Relaxed surfaces of Ge (I-42d)

Miller indices refer to the conventional cell with roughly a = 4.2 Å, c = 13.9 Å. A slab's termination, or an adsorbate's site, needn't be the most stable one. Unless it was free, the lattice is the bulk crystal's, which may come from another functional.

A (110) slab (Ge30), relaxed in r2SCAN:
30
Lattice="5.9485 0 0 -2.9742 7.0427 0 0 0 27.7922" pbc="T T F"
Ge -0.026 1.582 6.516
Ge 1.689 3.207 7.361
Ge 4.102 2.829 7.762
Ge 1.174 5.333 8.386
Ge -2.827 7.018 8.511
Ge -1.27 5.077 8.841
Ge 3.572 1.919 10.023
Ge 1.575 3.433 10.215
Ge 0.01 1.54 10.558
Ge -1.612 5.248 11.331
Ge 0.138 7.033 11.579
Ge 1.88 5.279 11.885
Ge 0.448 1.711 12.981
Ge -1.335 3.471 13.086
Ge 2.893 1.703 13.419
Ge 1.406 5.224 14.373
Ge -2.822 6.993 14.706
Ge -1.039 5.232 14.811
Ge 3.367 1.758 15.907
Ge 1.625 3.512 16.213
Ge -0.125 1.726 16.461
Ge -1.477 5.061 17.234
Ge 0.088 6.954 17.578
Ge 2.085 5.44 17.769
Ge 0.217 1.555 18.951
Ge -1.34 3.497 19.281
Ge 2.661 1.812 19.406
Ge 2.615 6.35 20.03
Ge 0.202 6.728 20.431
Ge -1.513 5.104 21.276

A (105) slab (Ge30), relaxed in r2SCAN with the first 10 atoms held:
30
Lattice="4.2062 0 0 -2.1031 12.6561 0 0 0 24.8181" pbc="T T F"
Ge 1.411 4.237 10.461
Ge 0 0.636 10.754
Ge -1.052 9.99 10.846
Ge 2.795 2.49 11.631
Ge 1.052 7.646 12.416
Ge 0 4.343 12.509
Ge 1.411 0.742 12.802
Ge 2.103 9.798 13.094
Ge -1.052 6.495 13.187
Ge 0.692 11.651 13.972
Ge -0.046 11.265 7.518
Ge 1.238 7.522 7.949
Ge 0.154 4.411 8.233
Ge 2.205 9.851 8.364
Ge 1.19 0.815 8.46
Ge 3.221 2.255 8.682
Ge 2.769 6.042 9.419
Ge 0.803 11.35 10.04
Ge 0.087 7.802 10.154
Ge -0.036 0.891 14.807
Ge 0.969 4.228 14.765
Ge -0.99 9.073 15.312
Ge 2.422 6.128 15.537
Ge 2.424 2.443 15.572
Ge 0.14 11.272 16.402
Ge 1.043 8.011 16.597
Ge -0.426 4.328 16.865
Ge 0.967 0.73 17.101
Ge 2.137 10.146 17.551
Ge 1.685 3.118 18.044

A (116) slab (Ge72), relaxed in r2SCAN with the first 28 atoms held:
72
Lattice="11.3673 0 0 0 11.897 0 0 0 24.9564" pbc="T T F"
Ge 11.091 0.254 10.635
Ge 5.408 4.207 10.635
Ge 11.091 6.203 10.635
Ge 5.408 10.156 10.635
Ge 6.698 0 11.86
Ge 1.014 4.461 11.86
Ge 6.698 5.948 11.86
Ge 1.014 10.41 11.86
Ge 3.472 4.715 12.163
Ge 9.156 5.694 12.163
Ge 3.472 10.664 12.163
Ge 9.156 11.643 12.163
Ge 3.073 1.233 12.478
Ge 8.757 3.228 12.478
Ge 3.073 7.182 12.478
Ge 8.757 9.177 12.478
Ge 10.047 1.487 13.703
Ge 4.363 2.974 13.703
Ge 10.047 7.436 13.703
Ge 4.363 8.923 13.703
Ge 1.137 1.741 14.006
Ge 6.821 2.72 14.006
Ge 1.137 7.69 14.006
Ge 6.821 8.669 14.006
Ge 6.422 0.254 14.321
Ge 0.738 4.207 14.321
Ge 6.422 6.203 14.321
Ge 0.738 10.156 14.321
Ge 11.099 0.086 7.995
Ge 11.099 6.035 7.995
Ge 6.074 4.793 8.164
Ge 6.074 10.741 8.164
Ge 7.362 1.502 8.347
Ge 1.521 1.98 8.326
Ge 7.362 7.45 8.347
Ge 1.521 7.928 8.326
Ge 1.512 4.363 8.353
Ge 1.512 10.312 8.353
Ge 3.75 5.277 8.836
Ge 3.75 11.225 8.836
Ge 8.823 5.503 9.283
Ge 8.823 11.451 9.283
Ge 8.922 3.026 9.898
Ge 8.922 8.974 9.898
Ge 3.361 1.459 9.98
Ge 3.361 7.407 9.98
Ge 5.824 1.815 10.295
Ge 0.024 2.71 10.344
Ge 5.824 7.763 10.295
Ge 0.024 8.659 10.344
Ge 4.442 0.154 15.764
Ge 7.541 4.207 15.831
Ge 1.98 5.858 15.823
Ge 4.442 6.103 15.764
Ge 7.541 10.156 15.831
Ge 1.98 11.807 15.823
Ge 10.097 4.492 15.959
Ge 10.097 10.441 15.959
Ge 9.8 1.043 16.185
Ge 4.001 2.79 16.228
Ge 9.8 6.992 16.185
Ge 4.001 8.739 16.228
Ge 7.407 1.536 16.444
Ge 7.407 7.484 16.444
Ge 1.58 2.203 16.627
Ge 1.58 8.152 16.627
Ge 5.608 4.47 17.525
Ge 5.608 10.419 17.525
Ge 10.788 2.796 17.726
Ge 10.788 8.744 17.726
Ge 5.436 1.204 17.967
Ge 5.436 7.153 17.967
